Relaxed structures: amorphous Ti69Hf13Si13Sr5 oxide

A learned potential made each cell by melting and quenching, and DFT then relaxed it at 0 K.

A cell of the glass, with its volume free (Hf4O64Si4Sr2Ti23), relaxed in r2SCAN+rVV10:
97
Lattice="10.5267 0 0 0 10.5267 0 0 0 10.5267" pbc="T T T"
Ti 5.364 10.252 0.051
O 7.609 6.88 0.268
O 7.483 0.937 0.588
O 3.19 3.16 0.705
Ti 3.314 4.892 0.818
O 9.71 3.087 0.974
O 4.819 1.197 1.066
Ti 7.435 8.499 1.135
O 6.508 3.382 1.2
O 3.287 7.025 1.229
O 9.062 9.348 1.228
Hf 6.537 5.375 1.268
O 1.385 1.593 1.478
O 1.461 5.244 1.618
Ti 10.149 5.004 1.716
Ti 1.507 7.217 1.714
Ti 6.543 1.783 1.88
O 6.017 9.422 1.933
Ti 3.224 1.613 2.101
Si 0.006 2.196 2.078
O 1.168 9.067 2.203
O 4.583 4.968 2.341
O 9.943 6.67 2.42
O 6.815 7.136 2.537
O 9.76 0.954 2.743
O 3.219 10.453 2.745
Ti 10.113 9.709 2.816
O 8.157 4.9 2.893
O 0.153 3.438 3.191
O 4.947 2.071 3.362
O 7.587 2.258 3.357
O 2.671 2.747 3.47
O 1.935 7.3 3.639
Ti 5.807 8.584 3.695
Ti 8.336 6.942 3.827
Ti 2.423 9.208 3.83
Ti 4.352 3.89 3.85
O 8.98 8.696 3.86
Si 7.596 3.73 3.987
O 4.146 8.059 4.043
O 6.104 4.265 4.337
O 5.938 10.279 4.417
O 2.744 4.923 4.457
O 0.848 10.033 4.462
Ti 1.358 3.533 4.663
O 6.901 7.684 4.892
Ti 4.88 1.061 5.044
Ti 3.01 6.698 5.118
O 8.482 3.719 5.341
O 3.318 10.517 5.322
O 8.999 6.287 5.395
O 1.05 2.072 5.714
O 4.108 3.059 5.67
O 0.377 4.639 5.82
O 4.648 6.2 5.863
O 2.412 8.291 5.901
Ti 1.312 0.325 6.133
Si 9.329 4.858 6.12
Sr 8.423 9.08 6.388
O 5.919 1.355 6.504
Ti 4.157 4.396 6.899
O 5.177 8.875 6.856
O 2.583 5.43 6.978
Ti 3.45 9.338 7.086
O 0.185 9.855 7.143
Ti 5.652 7.101 7.277
O 2.573 0.377 7.574
O 5.86 5.002 7.595
O 8.954 4.806 7.71
O 7.404 7.193 7.672
O 7.759 0.164 8.039
Si 6.493 1.164 8.007
O 0.146 6.737 8.237
O 4.153 3.42 8.437
Ti 1.356 5.369 8.364
O 2.434 8.388 8.374
O 7.026 2.593 8.641
O 0.644 3.773 8.785
O 4.706 7.175 8.803
O 5.291 0.593 8.943
Ti 0.582 8.754 8.886
Ti 5.831 4.025 9.106
Hf 8.698 6.539 9.055
O 9.212 8.545 9.053
O 9.644 1.648 9.215
Hf 9.175 3.488 9.431
Sr 1.84 1.746 9.465
O 2.587 5.639 9.69
O 7.489 4.744 9.849
Hf 8.815 10.472 9.83
Ti 3.273 7.615 9.913
O 0.419 10.181 9.885
O 6.893 9.224 10.089
O 5.047 5.175 10.438
O 3.889 9.278 10.443
O 9.816 5.356 10.482
O 1.256 7.755 10.483

A cell of the glass, with its volume free (Hf5O67Si5SrTi23), relaxed in r2SCAN+rVV10:
101
Lattice="10.4878 0 0 0 10.4878 0 0 0 10.4878" pbc="T T T"
Ti 6.24 1.334 0.008
O 9.109 4.332 0.155
O 6.969 10.278 0.316
O 2.878 1.455 0.479
O 10.181 9.915 0.548
O 0.708 2.892 0.743
O 6.876 3.078 0.722
Ti 2.439 3.185 0.835
Ti 6.451 6.427 0.836
Si 9.597 2.889 0.996
Si 1.262 6.404 1.126
Si 3.018 8.903 1.086
O 2.578 7.363 1.245
O 7.842 8.033 1.196
O 10.351 7.246 1.266
O 5.174 5.128 1.396
O 5.194 1.527 1.506
Ti 6.332 9.2 1.689
O 4.348 9.599 1.787
O 1.974 9.863 1.882
O 9.31 1.49 2.019
Ti 5.491 3.379 1.95
Ti 0.147 0.008 2.184
O 1.495 5.18 2.187
O 5.497 7.479 2.296
O 3.538 3.134 2.414
O 7.469 5.925 2.434
Hf 3.404 0.913 2.54
O 9.587 3.736 2.557
Ti 8.785 7.306 2.729
O 1.383 1.431 3.109
O 10.066 9.064 3.133
O 6.89 10.129 3.066
Ti 5.553 5.946 3.349
O 6.002 3.995 3.566
Ti 0.395 4.827 3.673
Ti 9.257 2.299 3.845
O 9.866 6.19 3.808
O 4.856 1.638 3.982
O 8.124 8.016 4.244
O 4.028 5.247 4.363
O 2.995 7.771 4.506
O 3.041 0.17 4.558
O 9.966 0.74 4.557
O 7.661 2.143 4.57
Ti 4.259 3.336 4.674
Hf 6.314 0.541 4.789
O 6.264 6.465 4.871
O 10.158 3.569 5.015
Ti 1.395 1.072 5.052
O 1.55 5.339 5.147
Hf 9.57 9.243 5.132
O 2.56 2.819 5.172
O 5.21 9.312 5.168
Ti 3.092 6.365 5.601
Ti 3.024 9.198 5.713
O 1.157 9.776 5.688
Sr 7.636 4.606 5.797
Ti 6.284 8.008 5.946
O 7.722 9.728 5.975
O 5.295 3.249 6.113
O 9.963 7.904 6.486
Hf 1.319 3.846 6.614
O 4.564 7.32 6.611
O 0.792 1.851 6.666
O 6.074 0.876 6.805
O 2.147 7.574 6.885
O 7.336 6.745 7.125
O 3.073 4.753 7.251
O 0.413 5.751 7.525
Si 0.639 7.387 7.454
O 3.43 9.785 7.527
O 9.054 0.766 7.568
O 3.33 2.001 7.842
Ti 5.166 2.229 7.78
O 6.183 8.83 7.819
Ti 7.502 10.452 7.773
O 8.565 4.226 8.053
Ti 10.353 1.709 8.526
O 0.541 3.484 8.513
O 5.32 3.961 8.587
Hf 4.364 8.168 8.563
Si 3.883 4.787 8.695
O 6.943 2.017 8.777
Ti 7.396 7.36 8.776
O 0.627 8.21 8.884
O 8.389 9.047 8.934
Ti 2.998 0.573 8.982
O 1.168 0.65 9.064
O 3.983 6.325 9.094
Ti 10.179 5.104 9.196
O 4.893 0.86 9.32
O 9.113 6.704 9.343
Ti 7.619 3.749 9.449
O 6.96 5.605 9.778
O 3.159 4.002 9.92
O 9.136 2.088 10.004
O 3.214 9.203 9.983
O 5.875 7.838 10.08
Ti 9.773 8.418 10.091
O 1.109 5.686 10.168

A cell of the glass, with its volume free (Hf4O66Si4Sr2Ti24), relaxed in r2SCAN+rVV10:
100
Lattice="10.668 0 0 0 10.668 0 0 0 10.668" pbc="T T T"
Ti 2.629 8.585 0.09
Ti 8.395 3.597 0.236
O 9.759 6.215 0.162
O 5.153 4.728 0.265
O 1.932 1.662 0.486
O 6.216 10.456 0.532
O 9.307 8.668 0.704
Hf 1.051 5.932 0.85
Ti 7.824 0.822 0.925
O 9.693 0.426 0.998
O 7.572 5.113 1.018
Ti 8.321 7.01 1.014
O 1.208 8.006 1.35
Sr 4.274 0.98 1.43
O 2.992 6.2 1.432
Hf 0.204 2.091 1.616
O 3.604 8.916 1.643
O 6.792 8.158 1.653
Ti 0.073 9.423 1.715
O 0.853 4.097 1.804
O 8.765 2.633 1.914
Ti 5.953 4.639 1.954
O 1.022 0.239 2.418
O 5.592 2.947 2.355
Ti 3.802 7.285 2.583
O 7.16 0.794 2.651
O 5.347 6.281 2.686
O 8.611 6.714 2.885
O 0.527 6.213 3.046
O 10.275 8.732 3.319
O 7.279 4.325 3.516
Ti 6.543 7.955 3.534
O 0.737 2.374 3.628
Ti 7.278 2.353 3.6
Si 10.029 7.176 3.641
O 3.374 1.18 3.708
Ti 0.772 4.271 3.687
O 4.936 8.607 3.968
Ti 1.664 0.609 4.087
O 3.149 6.881 4.32
O 9.853 4.486 4.442
O 7.744 8.972 4.46
O 2.114 9.581 4.46
O 2.262 4.501 4.736
Ti 8.242 5.309 4.718
O 8.573 2.162 4.92
O 6.74 6.56 4.879
O 5.976 2.134 5
Ti 4.405 1.345 5.222
O 9.518 6.939 5.162
Si 3.095 5.663 5.466
Hf 3.361 8.564 5.628
O 1.154 0.85 6.012
O 4.598 5.286 5.969
Ti 8.649 8.658 5.991
O 10.364 9.318 6.105
O 3.506 2.497 6.209
O 4.374 10.387 6.169
O 7.903 4.341 6.287
Si 8.7 2.846 6.401
Ti 5.968 6.568 6.606
O 2.38 6.662 6.575
O 4.883 7.88 6.859
O 7.805 10.041 6.911
Si 0.837 10.12 6.888
O 10.193 3.06 6.991
O 7.793 7.3 7.047
Ti 1.766 2.454 7.124
O 2.236 9.326 7.187
Sr 5.59 3.447 7.389
O 1.809 4.197 7.414
O 7.792 2.038 7.496
O 10.514 5.754 8.054
Ti 4.281 10.479 8.115
Ti 7.194 0.384 8.19
O 2.889 1.166 8.176
O 5.425 1.192 8.169
O 6.301 5.679 8.282
Ti 1.795 5.937 8.33
O 0.254 10.588 8.351
Hf 8.638 6.376 8.629
O 3.647 5.456 8.728
O 9.623 8.192 8.707
O 0.967 2.274 8.798
Ti 10.567 3.876 8.828
O 5.846 9.541 8.758
O 8.664 4.365 9.132
Ti 1.745 0.74 9.628
O 8.253 10.571 9.643
Ti 5.008 5.977 9.66
O 1.886 7.231 9.682
Ti 9.852 9.595 9.664
O 1.261 4.766 9.844
O 3.356 10.156 9.862
O 7.328 7.332 10.023
O 4.584 7.728 10.281
O 7.249 2.247 10.528
O 10.116 2.997 10.517
Ti 6.122 8.784 10.486
O 0.992 9.819 10.533

A cell of the glass, with its volume free (Hf4O66Si5Sr2Ti23), relaxed in r2SCAN+rVV10:
100
Lattice="10.7216 0 0 0 10.7216 0 0 0 10.7216" pbc="T T T"
O 8.692 7.18 0.004
O 1.488 8.725 0.04
Ti 1.273 5.24 0.499
Hf 7.743 9.081 0.527
O 7.546 4.799 0.671
O 7.037 0.25 0.781
O 3.872 1.628 0.933
O 9.744 9.313 0.862
O 2.607 6.384 1.049
O 1.197 1.773 1.082
O 6.261 7.927 1.139
O 10.234 4.262 1.151
Ti 9.103 5.844 1.282
Ti 10.286 2.352 1.38
O 0.133 6.766 1.403
O 6.622 2.346 1.842
Hf 5.942 4.208 1.938
Ti 2.106 8.128 1.856
O 1.967 4.195 1.978
Ti 2.727 2.349 2.053
O 3.853 8.603 2.058
O 4.855 6.057 2.239
O 9.341 1.007 2.304
Si 5.175 7.691 2.28
O 1.055 9.43 2.484
O 7.919 9.515 2.649
Ti 10.035 9.963 2.611
Ti 7.256 0.779 2.681
O 4.172 3.625 2.754
Ti 3.113 5.364 2.796
O 8.378 6.447 2.763
O 5.591 0.369 3.302
O 2.192 7.032 3.42
O 0.676 2.793 3.457
O 2.799 1.248 3.595
O 6.642 4.581 3.803
O 5.799 7.885 3.796
O 9.168 3.933 4.053
Hf 7.901 7.906 4.077
O 9.712 8.771 4.143
O 0.221 0.237 4.229
O 7.895 1.187 4.485
Si 0.005 3.871 4.496
Ti 4.387 0.69 4.614
O 2.984 5.117 4.637
Si 7.914 4.653 4.786
Ti 1.299 1.526 4.882
O 0.394 5.4 4.862
Ti 1.822 6.556 5.22
O 4.254 9.803 5.303
O 8.251 6.121 5.447
O 5.545 1.813 5.609
O 1.166 8.305 5.631
Ti 10.695 9.57 5.585
Sr 4.856 4.236 5.722
O 7.115 8.842 5.689
O 0.374 2.977 5.812
Ti 5.257 8.283 5.844
O 2.984 1.633 6.018
Ti 7.317 1.791 6.023
O 7.477 3.748 6.104
O 3.583 7.351 6.171
O 5.879 6.479 6.316
O 0.724 0.454 6.55
O 9.359 9.415 6.795
O 1.712 6.222 7.191
O 7.432 0.532 7.347
Ti 7.287 5.999 7.375
Ti 7.703 9.342 7.476
O 5.513 9.099 7.561
Si 2.969 7.127 7.687
Si 0.236 1.316 7.847
Ti 3.117 1.888 7.816
O 9.482 2.012 7.759
O 3.808 3.617 7.875
Sr 0.122 4.547 7.859
O 7.713 7.53 8.084
O 1.355 2.432 8.224
O 2.817 8.629 8.321
O 6.051 5.014 8.537
O 4.78 1.225 8.615
O 8.498 4.813 8.554
O 2.6 0.244 8.669
O 0.067 8.4 8.731
Ti 4.343 10.06 8.673
O 3.864 6.359 8.78
O 10.685 0.255 9.048
Ti 8.62 1.062 9.192
Ti 1.331 9.58 9.182
Ti 4.072 4.637 9.35
O 8.067 9.945 9.359
O 7.129 2.259 9.462
Ti 7.235 4.143 9.629
O 0.302 5.984 9.791
O 2.421 4.336 10.044
O 4.995 10.079 10.267
Ti 10.498 7.668 10.39
Hf 5.559 1.377 10.64
O 9.409 1.962 10.553
O 5.251 3.751 10.63

A cell of the glass, with its volume free (Hf5O65Si4SrTi23), relaxed in r2SCAN+rVV10:
98
Lattice="10.5467 0 0 0 10.5467 0 0 0 10.5467" pbc="T T T"
O 10.19 8.861 0.031
O 5.92 6.059 0.06
O 7.308 2.555 0.29
O 0.711 6.102 0.374
Ti 4.288 10.393 0.365
Ti 1.74 1.99 0.471
Ti 9.837 0.126 0.571
O 10.331 1.969 0.628
O 3.274 5.877 0.569
O 8.51 6.696 0.707
O 1.392 0.07 0.869
O 5.287 8.461 1.045
O 4.671 3.74 1.113
Ti 9.055 3.345 1.199
Ti 10.257 7.403 1.194
O 8.045 0.134 1.319
O 5.401 1.11 1.373
Ti 6.086 2.934 1.695
O 1.475 8.109 1.691
O 7.371 4.355 1.84
Ti 2.427 6.507 2.028
O 2.155 2.57 2.067
O 9.811 4.658 2.104
O 3.68 10.14 2.248
Ti 8.146 5.964 2.437
O 10.083 10.265 2.509
O 8.813 2.353 2.833
Hf 1.601 9.942 2.847
O 9.654 7.05 2.905
O 3.665 7.155 3.088
O 1.528 5.439 3.17
Hf 5.254 8.287 3.181
Ti 4.982 0.64 3.325
O 6.726 6.859 3.266
O 6.494 1.919 3.355
O 6.552 9.931 3.372
Hf 8.351 0.414 3.454
Ti 1.936 2.637 3.904
O 4.025 2.071 3.985
O 5.857 4.214 4.045
Ti 10.528 5.086 4.041
O 1.595 0.925 4.14
O 8.425 5.042 4.176
Ti 7.611 3.2 4.303
O 0.261 3.344 4.335
O 1.043 8.755 4.338
O 4.331 9.816 4.544
O 2.758 3.927 5.087
O 9.276 10.051 5.14
O 8.124 1.693 5.207
Ti 4.448 3.533 5.164
Hf 6.636 5.912 5.182
O 5.24 7.506 5.361
Si 0.141 9.323 5.52
O 0.092 5.579 5.833
O 7.327 3.97 6.092
O 7.805 7.042 6.252
O 6.423 10.39 6.263
O 5.128 5.125 6.437
O 2.581 6.759 6.385
O 10.261 8.005 6.443
Ti 4.883 9.638 6.357
O 1.047 10.257 6.485
O 4.811 2.525 6.637
Hf 8.169 0.574 7.008
Ti 4.275 6.752 6.967
Ti 0.984 6.588 7.15
Si 8.795 7.806 7.249
O 9.952 1.597 7.316
O 3.923 0.268 7.44
Sr 9.437 4.002 7.421
Si 0.833 0.894 7.555
O 1.967 2.082 7.563
Ti 6.205 3.526 7.685
O 4.759 8.373 7.744
O 8.481 9.298 7.675
Ti 3.672 1.861 8.144
O 7.108 1.995 8.054
O 0.926 5.21 8.37
O 9.149 6.72 8.415
O 1.306 7.923 8.533
O 7.162 4.785 8.621
O 4.241 6.281 8.794
O 4.68 3.476 8.905
O 0.938 0.177 9.017
O 6.837 7.779 9.127
O 8.709 0.462 9.553
Ti 7.666 6.27 9.598
O 5.71 10.282 9.748
Ti 5.135 7.808 9.813
Ti 1.489 9.109 9.776
Si 0.6 4.817 9.919
O 3.34 1.308 10.044
O 9.612 4.252 10.001
O 3.339 8.988 10.037
O 1.676 3.642 10.205
Ti 4.513 4.94 10.215
Ti 7.159 0.755 10.361

A cell of the glass, with its volume free (Hf4O64Si4Sr2Ti23), relaxed in r2SCAN+rVV10:
97
Lattice="10.4063 0 0 0 10.4063 0 0 0 10.4063" pbc="T T T"
Si 6.063 7.372 0.043
Si 3.482 3.298 0.274
O 4.476 7.417 0.416
O 6.443 1.492 0.506
O 3.814 4.814 0.55
O 8.892 6.081 0.506
O 4.341 10.174 0.492
Ti 7.652 2.969 0.765
Hf 9.108 8.117 0.797
O 1.613 6.184 0.939
O 0.319 9.398 0.914
O 9.724 3.405 0.993
O 8.198 9.98 1.063
Ti 10.27 5.332 1.229
O 7.02 7.663 1.328
O 3.822 2.389 1.61
Ti 5.01 0.863 1.707
O 6.632 4.072 1.782
Hf 3.471 6.237 1.93
O 1.999 0.589 2.031
O 8.245 2.131 2.358
O 9.989 7.127 2.46
Ti 0.971 9.749 2.594
Ti 8.117 0.277 2.746
O 6.226 10.053 2.656
O 1.344 3.125 2.784
O 2.202 8.272 2.775
Ti 9.96 2.762 3.042
O 9.446 4.724 2.988
O 4.821 7.397 2.986
O 4.491 4.713 3.126
O 9.96 0.659 3.203
O 5.803 2.104 3.248
Si 5.821 3.74 3.192
Ti 2.619 1.873 3.301
Ti 6.355 8.112 3.27
O 4.019 0.422 3.501
O 2.308 5.813 3.597
O 8.48 8.962 3.555
Ti 9.068 6.259 3.865
O 7.221 6.632 4.105
Ti 1.621 7.449 4.296
Ti 5.624 0.496 4.482
O 3.611 2.851 4.593
O 6.538 4.055 4.63
O 0.581 9.114 4.604
O 1.604 1.269 4.723
O 7.659 0.64 4.755
O 9.756 2.976 4.82
Ti 3.191 4.545 4.757
O 5.938 8.993 4.917
O 0.127 6.511 4.978
Ti 9.264 9.836 5.174
O 1.524 4.285 5.738
O 8.609 5.321 5.701
O 2.827 7.573 5.679
Ti 6.709 5.518 5.773
O 4.443 5.306 5.858
Ti 0.652 2.227 5.985
O 5.147 0.49 6.204
Sr 2.652 10.014 6.223
O 9.908 0.818 6.278
Ti 10.4 5.11 6.407
O 8.45 8.754 6.479
Sr 7.764 2.373 6.587
O 5.996 7.048 6.692
Ti 4.013 6.818 6.908
Hf 6.225 9.156 6.936
O 2.165 2.023 7.156
O 10.075 3.432 7.447
O 6.774 4.571 7.409
O 0.491 6.41 7.538
O 4.328 8.634 7.628
O 0.612 9.111 7.693
Ti 9.502 7.894 7.941
O 7.011 0.332 7.976
O 8.396 6.444 8.224
O 3.073 6.147 8.279
Ti 2.598 1.688 8.831
Si 7.422 5.256 8.757
O 2.859 10.289 8.778
O 0.763 1.05 9.302
O 8.714 9.075 9.254
O 4.161 2.545 9.393
Ti 1.534 6.373 9.381
O 6.095 8.67 9.42
Ti 1.026 9.541 9.397
Hf 10.29 2.948 9.482
O 8.05 3.97 9.532
O 0.079 7.634 9.641
Ti 4.034 8.941 9.573
Ti 7.596 0.23 9.689
O 8.689 1.623 9.691
O 0.429 4.927 9.676
O 6.312 5.979 9.685
O 2.371 8.196 9.798
O 1.929 2.976 10.185
